Relaxed surfaces of Mg5Rh6As6 (Im-3m)

Miller indices refer to the conventional cell with roughly a = 8.2 Å. A slab's termination, or an adsorbate's site, needn't be the most stable one. Unless it was free, the lattice is the bulk crystal's, which may come from another functional.

A (111) slab (18 As, 15 Mg and 18 Rh atoms), relaxed in RPBE with the first 17 atoms held:
51
Lattice="11.7954 0 0 5.8977 10.2151 0 0 0 20.7271" pbc="T T F"
As 1.925 1.111 9.578
As 9.871 1.111 9.578
As 5.898 7.992 9.578
Rh 4.423 0.851 9.946
Rh 7.372 0.851 9.946
Rh 2.949 3.405 9.946
Mg 5.898 3.405 9.946
Rh 8.847 3.405 9.946
Mg 11.795 3.405 9.946
Rh 4.423 5.959 9.946
Rh 7.372 5.959 9.946
Mg 8.847 8.513 9.946
Mg 14.744 8.513 9.946
As 9.871 5.699 10.313
As 13.72 5.699 10.313
As 11.795 9.033 10.313
Mg 0 0 11.149
As 11.795 4.409 7.114
As 9.716 8.011 7.114
As 13.875 8.011 7.114
Mg 0 0 7.333
Rh 10.331 2.557 7.66
Rh 13.26 2.557 7.66
Mg 8.924 5.152 7.734
Mg 14.667 5.152 7.734
Rh 7.38 7.668 7.66
Rh 16.211 7.668 7.66
Mg 11.795 10.126 7.734
Rh 8.844 10.205 7.66
Rh 14.746 10.205 7.66
As 3.961 2.287 7.792
As 7.835 2.287 7.792
As 5.898 5.641 7.792
Mg 11.795 6.81 8.455
As 5.898 1.09 12.118
Mg 2.81 1.622 12.143
Mg 8.986 1.622 12.143
As 3.893 4.563 12.118
As 7.903 4.563 12.118
Mg 5.898 6.971 12.143
Rh 10.358 4.25 12.24
Rh 13.233 4.25 12.24
Rh 8.859 6.845 12.24
Rh 14.732 6.845 12.24
Rh 10.297 9.336 12.24
Rh 13.294 9.336 12.24
Mg 11.795 6.81 12.552
As 11.795 2.355 12.718
As 7.937 9.038 12.718
As 15.654 9.038 12.718
Mg 5.898 3.405 13.285

A (111) slab (18 As, 15 Mg and 18 Rh atoms), relaxed in RPBE with the first 18 atoms held:
51
Lattice="11.7954 0 0 5.8977 10.2151 0 0 0 20.7271" pbc="T T F"
Mg 5.898 3.405 6.192
As 11.795 2.355 6.759
As 7.937 9.038 6.759
As 15.654 9.038 6.759
Mg 11.795 6.81 6.925
Rh 10.358 4.25 7.237
Rh 13.233 4.25 7.237
Rh 8.859 6.845 7.237
Rh 14.732 6.845 7.237
Rh 10.297 9.336 7.237
Rh 13.294 9.336 7.237
Mg 2.81 1.622 7.334
Mg 8.986 1.622 7.334
Mg 5.898 6.971 7.334
As 5.898 1.09 7.359
As 3.893 4.563 7.359
As 7.903 4.563 7.359
Mg 0 0 8.328
As 9.911 5.722 9.151
As 13.68 5.722 9.151
As 11.795 8.986 9.151
Rh 4.459 0.905 9.514
Rh 7.336 0.905 9.514
Rh 3.013 3.409 9.514
Rh 8.782 3.409 9.514
Rh 4.452 5.901 9.514
Rh 7.344 5.901 9.514
Mg 11.795 3.419 9.551
Mg 8.858 8.506 9.551
Mg 14.733 8.506 9.551
Mg 5.898 3.405 9.699
As 1.933 1.116 9.926
As 9.863 1.116 9.926
As 5.898 7.983 9.926
Mg 11.795 6.81 11.044
As 3.968 2.291 11.703
As 7.828 2.291 11.703
Mg 8.92 5.15 11.719
Mg 14.671 5.15 11.719
As 5.898 5.634 11.703
Mg 11.795 10.13 11.719
Rh 10.323 2.568 11.817
Rh 13.268 2.568 11.817
Rh 7.386 7.656 11.817
Rh 16.205 7.656 11.817
Rh 8.858 10.206 11.817
Rh 14.733 10.206 11.817
Mg 0 0 12.151
As 11.795 4.415 12.361
As 9.721 8.008 12.361
As 13.87 8.008 12.361

A (111) slab with H added as an adsorbate (18 As, 1 H, 15 Mg and 18 Rh atoms), relaxed in RPBE with the first 33 atoms held:
52
Lattice="11.7954 0 0 5.8977 10.2151 0 0 0 20.7271" pbc="T T F"
As 11.795 4.409 5.864
As 9.716 8.011 5.864
As 13.875 8.011 5.864
Mg 0 0 6.083
Rh 10.331 2.557 6.41
Rh 13.26 2.557 6.41
Rh 7.38 7.668 6.41
Rh 16.211 7.668 6.41
Rh 8.844 10.205 6.41
Rh 14.746 10.205 6.41
As 3.961 2.287 6.542
As 7.835 2.287 6.542
Mg 8.924 5.152 6.484
Mg 14.667 5.152 6.484
As 5.898 5.641 6.542
Mg 11.795 10.126 6.484
Mg 11.795 6.81 7.205
As 1.925 1.111 8.328
As 9.871 1.111 8.328
As 5.898 7.992 8.328
Rh 4.423 0.851 8.696
Rh 7.372 0.851 8.696
Rh 2.949 3.405 8.696
Mg 5.898 3.405 8.696
Rh 8.847 3.405 8.696
Mg 11.795 3.405 8.696
Rh 4.423 5.959 8.696
Rh 7.372 5.959 8.696
Mg 8.847 8.513 8.696
Mg 14.744 8.513 8.696
As 9.871 5.699 9.063
As 13.72 5.699 9.063
As 11.795 9.033 9.063
Mg 11.766 0.017 10.102
As 5.903 1.087 10.863
Mg 2.808 1.642 10.885
Mg 8.978 1.627 10.886
As 3.912 4.551 10.866
As 7.908 4.56 10.863
Mg 5.88 6.962 10.885
Rh 13.253 4.237 11
Rh 10.358 4.26 11.002
Rh 14.752 6.834 11
Rh 8.867 6.85 11.039
Rh 10.296 9.326 11.039
Rh 13.285 9.33 11.002
Mg 11.943 6.725 11.274
As 11.795 2.382 11.519
As 15.63 9.025 11.519
As 7.896 9.062 11.45
H 10.236 7.71 11.781
Mg 5.905 3.401 12.041

A (111) slab with H added as an adsorbate (18 As, 1 H, 15 Mg and 18 Rh atoms), relaxed in RPBE with the first 18 atoms held:
52
Lattice="11.7954 0 0 5.8977 10.2151 0 0 0 20.7271" pbc="T T F"
Mg 5.898 3.405 6.192
As 11.795 2.355 6.759
As 7.937 9.038 6.759
As 15.654 9.038 6.759
Mg 11.795 6.81 6.925
Rh 10.358 4.25 7.237
Rh 13.233 4.25 7.237
Rh 8.859 6.845 7.237
Rh 14.732 6.845 7.237
Rh 10.297 9.336 7.237
Rh 13.294 9.336 7.237
Mg 2.81 1.622 7.334
Mg 8.986 1.622 7.334
Mg 5.898 6.971 7.334
As 5.898 1.09 7.359
As 3.893 4.563 7.359
As 7.903 4.563 7.359
Mg 0 0 8.328
As 9.908 5.718 9.145
As 13.69 5.716 9.145
As 11.798 8.991 9.145
Rh 4.437 0.886 9.536
Rh 7.314 0.92 9.505
Rh 3.01 3.405 9.513
Rh 8.758 3.421 9.505
Mg 11.793 3.411 9.546
Rh 4.454 5.906 9.513
Rh 7.349 5.929 9.536
Mg 14.738 8.512 9.546
Mg 8.866 8.501 9.557
Mg 5.878 3.416 9.712
As 1.936 1.12 9.938
As 9.836 1.131 9.919
As 5.896 7.978 9.938
Mg 11.825 6.793 10.977
As 3.946 2.287 11.718
As 7.793 2.311 11.705
Mg 8.92 5.148 11.716
Mg 14.682 5.144 11.715
As 5.89 5.654 11.718
Mg 11.797 10.131 11.716
Rh 8.797 0.006 11.81
Rh 10.291 2.594 11.81
Rh 13.252 2.572 11.826
Rh 16.194 7.668 11.826
Rh 7.385 7.688 11.868
Rh 8.83 10.19 11.868
Mg 11.628 0.097 12.137
As 11.781 4.424 12.34
As 9.79 7.968 12.28
As 13.855 8.015 12.34
H 7.458 9.315 12.609

A (111) slab with H added as an adsorbate (18 As, 1 H, 15 Mg and 18 Rh atoms), relaxed in RPBE with the first 33 atoms held:
52
Lattice="11.7954 0 0 5.8977 10.2151 0 0 0 20.7271" pbc="T T F"
As 11.795 4.409 5.864
As 9.716 8.011 5.864
As 13.875 8.011 5.864
Mg 0 0 6.083
Rh 10.331 2.557 6.41
Rh 13.26 2.557 6.41
Rh 7.38 7.668 6.41
Rh 16.211 7.668 6.41
Rh 8.844 10.205 6.41
Rh 14.746 10.205 6.41
As 3.961 2.287 6.542
As 7.835 2.287 6.542
Mg 8.924 5.152 6.484
Mg 14.667 5.152 6.484
As 5.898 5.641 6.542
Mg 11.795 10.126 6.484
Mg 11.795 6.81 7.205
As 1.925 1.111 8.328
As 9.871 1.111 8.328
As 5.898 7.992 8.328
Rh 4.423 0.851 8.696
Rh 7.372 0.851 8.696
Rh 2.949 3.405 8.696
Mg 5.898 3.405 8.696
Rh 8.847 3.405 8.696
Mg 11.795 3.405 8.696
Rh 4.423 5.959 8.696
Rh 7.372 5.959 8.696
Mg 8.847 8.513 8.696
Mg 14.744 8.513 8.696
As 9.871 5.699 9.063
As 13.72 5.699 9.063
As 11.795 9.033 9.063
Mg 17.683 10.209 10.123
As 7.835 4.524 10.825
As 5.891 1.088 10.875
Mg 2.831 1.635 10.884
Mg 8.952 1.614 10.891
As 3.888 4.558 10.875
Mg 5.874 6.946 10.891
Rh 13.229 4.242 10.997
Rh 14.724 6.836 11
Rh 10.288 9.336 10.997
Rh 13.282 9.333 11
Rh 10.329 4.313 11.074
Rh 8.899 6.788 11.074
Mg 11.878 6.857 11.29
As 11.76 2.382 11.475
As 7.943 8.993 11.475
As 15.627 9.022 11.521
H 10.105 5.834 11.967
Mg 5.866 3.387 12.072

A (111) slab with H added as an adsorbate (18 As, 1 H, 15 Mg and 18 Rh atoms), relaxed in RPBE with the first 33 atoms held:
52
Lattice="11.7954 0 0 5.8977 10.2151 0 0 0 20.7271" pbc="T T F"
As 11.795 4.409 5.864
As 9.716 8.011 5.864
As 13.875 8.011 5.864
Mg 0 0 6.083
Rh 10.331 2.557 6.41
Rh 13.26 2.557 6.41
Rh 7.38 7.668 6.41
Rh 16.211 7.668 6.41
Rh 8.844 10.205 6.41
Rh 14.746 10.205 6.41
As 3.961 2.287 6.542
As 7.835 2.287 6.542
Mg 8.924 5.152 6.484
Mg 14.667 5.152 6.484
As 5.898 5.641 6.542
Mg 11.795 10.126 6.484
Mg 11.795 6.81 7.205
As 1.925 1.111 8.328
As 9.871 1.111 8.328
As 5.898 7.992 8.328
Rh 4.423 0.851 8.696
Rh 7.372 0.851 8.696
Rh 2.949 3.405 8.696
Mg 5.898 3.405 8.696
Rh 8.847 3.405 8.696
Mg 11.795 3.405 8.696
Rh 4.423 5.959 8.696
Rh 7.372 5.959 8.696
Mg 8.847 8.513 8.696
Mg 14.744 8.513 8.696
As 9.871 5.699 9.063
As 13.72 5.699 9.063
As 11.795 9.033 9.063
Mg 0 0 10.175
As 5.898 1.16 10.839
As 3.954 4.527 10.839
As 7.842 4.527 10.839
Mg 2.836 1.637 10.899
Mg 8.959 1.637 10.899
Mg 5.898 6.94 10.899
Rh 10.333 4.255 10.988
Rh 13.257 4.255 10.988
Rh 8.851 6.822 10.988
Rh 14.739 6.822 10.988
Rh 10.313 9.354 10.988
Rh 13.277 9.354 10.988
Mg 11.795 6.81 11.307
As 11.795 2.402 11.531
As 7.978 9.014 11.531
As 15.613 9.014 11.531
Mg 5.898 3.405 12.461
H 5.898 3.405 14.187

A (111) slab with CH3 added as an adsorbate (18 As, 1 C, 3 H, 15 Mg and 18 Rh atoms), relaxed in RPBE with the first 33 atoms held:
55
Lattice="11.7954 0 0 5.8977 10.2151 0 0 0 20.7271" pbc="T T F"
As 11.795 4.409 5.864
As 9.716 8.011 5.864
As 13.875 8.011 5.864
Mg 0 0 6.083
Rh 10.331 2.557 6.41
Rh 13.26 2.557 6.41
Rh 7.38 7.668 6.41
Rh 16.211 7.668 6.41
Rh 8.844 10.205 6.41
Rh 14.746 10.205 6.41
As 3.961 2.287 6.542
As 7.835 2.287 6.542
Mg 8.924 5.152 6.484
Mg 14.667 5.152 6.484
As 5.898 5.641 6.542
Mg 11.795 10.126 6.484
Mg 11.795 6.81 7.205
As 1.925 1.111 8.328
As 9.871 1.111 8.328
As 5.898 7.992 8.328
Rh 4.423 0.851 8.696
Rh 7.372 0.851 8.696
Rh 2.949 3.405 8.696
Mg 5.898 3.405 8.696
Rh 8.847 3.405 8.696
Mg 11.795 3.405 8.696
Rh 4.423 5.959 8.696
Rh 7.372 5.959 8.696
Mg 8.847 8.513 8.696
Mg 14.744 8.513 8.696
As 9.871 5.699 9.063
As 13.72 5.699 9.063
As 11.795 9.033 9.063
Mg 0 0 10.177
As 5.898 1.162 10.838
As 3.956 4.526 10.839
As 7.84 4.527 10.839
Mg 2.836 1.637 10.897
Mg 8.96 1.637 10.897
Mg 5.898 6.941 10.897
Rh 10.332 4.254 10.989
Rh 13.258 4.254 10.989
Rh 8.85 6.822 10.989
Rh 14.741 6.821 10.989
Rh 10.313 9.355 10.989
Rh 13.278 9.355 10.989
Mg 11.795 6.81 11.3
As 11.795 2.403 11.535
As 7.979 9.014 11.535
As 15.612 9.014 11.535
Mg 5.898 3.405 12.489
C 5.906 3.397 14.61
H 5.713 2.386 15.002
H 6.879 3.731 15.003
H 5.131 4.069 15.011

A (111) slab (18 As, 15 Mg and 18 Rh atoms), relaxed in RPBE with the first 33 atoms held:
51
Lattice="11.7954 0 0 5.8977 10.2151 0 0 0 20.7271" pbc="T T F"
As 11.795 4.409 5.864
As 9.716 8.011 5.864
As 13.875 8.011 5.864
Mg 0 0 6.083
Rh 10.331 2.557 6.41
Rh 13.26 2.557 6.41
Rh 7.38 7.668 6.41
Rh 16.211 7.668 6.41
Rh 8.844 10.205 6.41
Rh 14.746 10.205 6.41
As 3.961 2.287 6.542
As 7.835 2.287 6.542
Mg 8.924 5.152 6.484
Mg 14.667 5.152 6.484
As 5.898 5.641 6.542
Mg 11.795 10.126 6.484
Mg 11.795 6.81 7.205
As 1.925 1.111 8.328
As 9.871 1.111 8.328
As 5.898 7.992 8.328
Rh 4.423 0.851 8.696
Rh 7.372 0.851 8.696
Rh 2.949 3.405 8.696
Mg 5.898 3.405 8.696
Rh 8.847 3.405 8.696
Mg 11.795 3.405 8.696
Rh 4.423 5.959 8.696
Rh 7.372 5.959 8.696
Mg 8.847 8.513 8.696
Mg 14.744 8.513 8.696
As 9.871 5.699 9.063
As 13.72 5.699 9.063
As 11.795 9.033 9.063
Mg 0 0 10.156
As 5.898 1.096 10.862
Mg 2.818 1.627 10.89
Mg 8.978 1.627 10.89
As 3.898 4.56 10.862
As 7.898 4.56 10.862
Mg 5.898 6.962 10.89
Rh 10.354 4.254 10.996
Rh 13.237 4.254 10.996
Rh 8.861 6.84 10.996
Rh 14.729 6.84 10.996
Rh 10.303 9.336 10.996
Rh 13.288 9.336 10.996
Mg 11.795 6.81 11.289
As 11.795 2.384 11.532
As 7.963 9.023 11.532
As 15.628 9.023 11.532
Mg 5.898 3.405 12.039
